Relaxed structures: Ti3HfCN3

One point defect at a time was put into Ti3HfCN3: N-on-C antisite; N vacancy; N interstitial. The perfect cell has 32 atoms. Its lattice was held, and the atoms relaxed.

Ti3HfCN3 (Pm-3m), relaxed in r2SCAN:
{"group": "Pm-3m", "cell": {"a": 4.343}, "sites": [["C", "1b", 0.5, 0.5, 0.5], ["Hf", "1a", 0, 0, 0], ["N", "3d", 0, 0, 0.5], ["Ti", "3c", 0, 0.5, 0.5]]}

Ti3HfCN3 (Pm-3m), relaxed in r2SCAN+SOC:
{"group": "Pm-3m", "cell": {"a": 4.342}, "sites": [["C", "1b", 0.5, 0.5, 0.5], ["Hf", "1a", 0, 0, 0], ["N", "3d", 0, 0, 0.5], ["Ti", "3c", 0, 0.5, 0.5]]}

A neutral N-on-C antisite in Ti3HfCN3 (Pm-3m), 32-atom cell, relaxed in r2SCAN:
{"group": "Im-3m", "cell": {"a": 8.687}, "sites": [["C", "6b", 0, 0, 0.5], ["Hf", "8c", 0.25, 0.25, 0.25], ["N", "2a", 0, 0, 0], ["N", "24h", 0, 0.2488, 0.2488], ["Ti", "12d", 0, 0.25, 0.5], ["Ti", "12e", 0, 0, 0.2543]]}

A neutral N-on-C antisite in Ti3HfCN3 (Pm-3m), 32-atom cell, relaxed in PBEsol:
{"group": "Im-3m", "cell": {"a": 8.63}, "sites": [["C", "6b", 0, 0, 0.5], ["Hf", "8c", 0.25, 0.25, 0.25], ["N", "2a", 0, 0, 0], ["N", "24h", 0, 0.249, 0.249], ["Ti", "12d", 0, 0.25, 0.5], ["Ti", "12e", 0, 0, 0.2532]]}

A neutral N-on-C antisite in Ti3HfCN3 (Pm-3m), 32-atom cell, relaxed in r2SCAN+SOC:
{"group": "Im-3m", "cell": {"a": 8.685}, "sites": [["C", "6b", 0, 0, 0.5], ["Hf", "8c", 0.25, 0.25, 0.25], ["N", "2a", 0, 0, 0], ["N", "24h", 0, 0.2488, 0.2488], ["Ti", "12d", 0, 0.25, 0.5], ["Ti", "12e", 0, 0, 0.2543]]}

A neutral N vacancy in Ti3HfCN3 (Pm-3m), 32-atom cell, relaxed in r2SCAN:
{"group": "I4/mmm", "cell": {"a": 8.687, "c": 8.687}, "sites": [["C", "8h", 0.2484, 0.2484, 0.5], ["Hf", "4d", 0, 0.5, 0.25], ["Hf", "4e", 0, 0, 0.247], ["N", "2a", 0, 0, 0], ["N", "4c", 0, 0.5, 0], ["N", "16n", 0, 0.2497, 0.2517], ["Ti", "8f", 0.25, 0.25, 0.25], ["Ti", "8i", 0, 0.2471, 0], ["Ti", "8j", 0, 0.2623, 0.5]]}

A neutral N vacancy in Ti3HfCN3 (Pm-3m), 32-atom cell, relaxed in PBEsol:
{"group": "I4/mmm", "cell": {"a": 8.63, "c": 8.63}, "sites": [["C", "8h", 0.2484, 0.2484, 0.5], ["Hf", "4d", 0, 0.5, 0.25], ["Hf", "4e", 0, 0, 0.2469], ["N", "2a", 0, 0, 0], ["N", "4c", 0, 0.5, 0], ["N", "16n", 0, 0.2496, 0.252], ["Ti", "8f", 0.25, 0.25, 0.25], ["Ti", "8i", 0, 0.2472, 0], ["Ti", "8j", 0, 0.263, 0.5]]}

A neutral N vacancy in Ti3HfCN3 (Pm-3m), 32-atom cell, relaxed in r2SCAN+SOC:
{"group": "I4/mmm", "cell": {"a": 8.685, "c": 8.685}, "sites": [["C", "8h", 0.2484, 0.2484, 0.5], ["Hf", "4d", 0, 0.5, 0.25], ["Hf", "4e", 0, 0, 0.2469], ["N", "2a", 0, 0, 0], ["N", "4c", 0, 0.5, 0], ["N", "16n", 0, 0.2497, 0.2518], ["Ti", "8f", 0.25, 0.25, 0.25], ["Ti", "8i", 0, 0.2471, 0], ["Ti", "8j", 0, 0.2623, 0.5]]}

A neutral N interstitial in Ti3HfCN3 (Pm-3m), 32-atom cell, relaxed in r2SCAN:
{"group": "R3m", "cell": {"a": 12.285, "c": 7.523}, "sites": [["C", "3a", 0, 0, 0.507], ["C", "9b", 0.001, 0.5005, 0.4956], ["Hf", "3a", 0, 0, 0.0257], ["Hf", "9b", 0.0004, 0.5002, 0.9964], ["N", "3a", 0, 0, 0.3271], ["N", "9b", 0.0917, 0.1833, 0.1488], ["N", "9b", 0.1633, 0.0817, 0.8361], ["N", "18c", 0.0836, 0.4169, 0.1635], ["Ti", "9b", 0.0829, 0.1657, 0.6746], ["Ti", "9b", 0.1825, 0.0912, 0.3337], ["Ti", "18c", 0.0834, 0.4149, 0.659]]}

A neutral N interstitial in Ti3HfCN3 (Pm-3m), 32-atom cell, relaxed in PBEsol:
{"group": "R3m", "cell": {"a": 12.204, "c": 7.474}, "sites": [["C", "3a", 0, 0, 0.5025], ["C", "9b", 0.002, 0.501, 0.4956], ["Hf", "3a", 0, 0, 0.0252], ["Hf", "9b", 0.1667, 0.3335, 0.3309], ["N", "3a", 0, 0, 0.3224], ["N", "9b", 0.0918, 0.1836, 0.1498], ["N", "9b", 0.163, 0.0815, 0.8364], ["N", "18c", 0.0834, 0.4166, 0.1639], ["Ti", "9b", 0.0829, 0.1659, 0.6732], ["Ti", "9b", 0.1832, 0.0916, 0.3332], ["Ti", "18c", 0.0831, 0.4147, 0.6599]]}

A neutral N interstitial in Ti3HfCN3 (Pm-3m), 32-atom cell, relaxed in r2SCAN+SOC:
{"group": "R3m", "cell": {"a": 12.282, "c": 7.521}, "sites": [["C", "3a", 0, 0, 0.507], ["C", "9b", 0.001, 0.5005, 0.4956], ["Hf", "3a", 0, 0, 0.0257], ["Hf", "9b", 0.0004, 0.5002, 0.9964], ["N", "3a", 0, 0, 0.3271], ["N", "9b", 0.0916, 0.1833, 0.1488], ["N", "9b", 0.1633, 0.0817, 0.8361], ["N", "18c", 0.0836, 0.4169, 0.1635], ["Ti", "9b", 0.0828, 0.1656, 0.6746], ["Ti", "9b", 0.1825, 0.0912, 0.3337], ["Ti", "18c", 0.0834, 0.4149, 0.659]]}
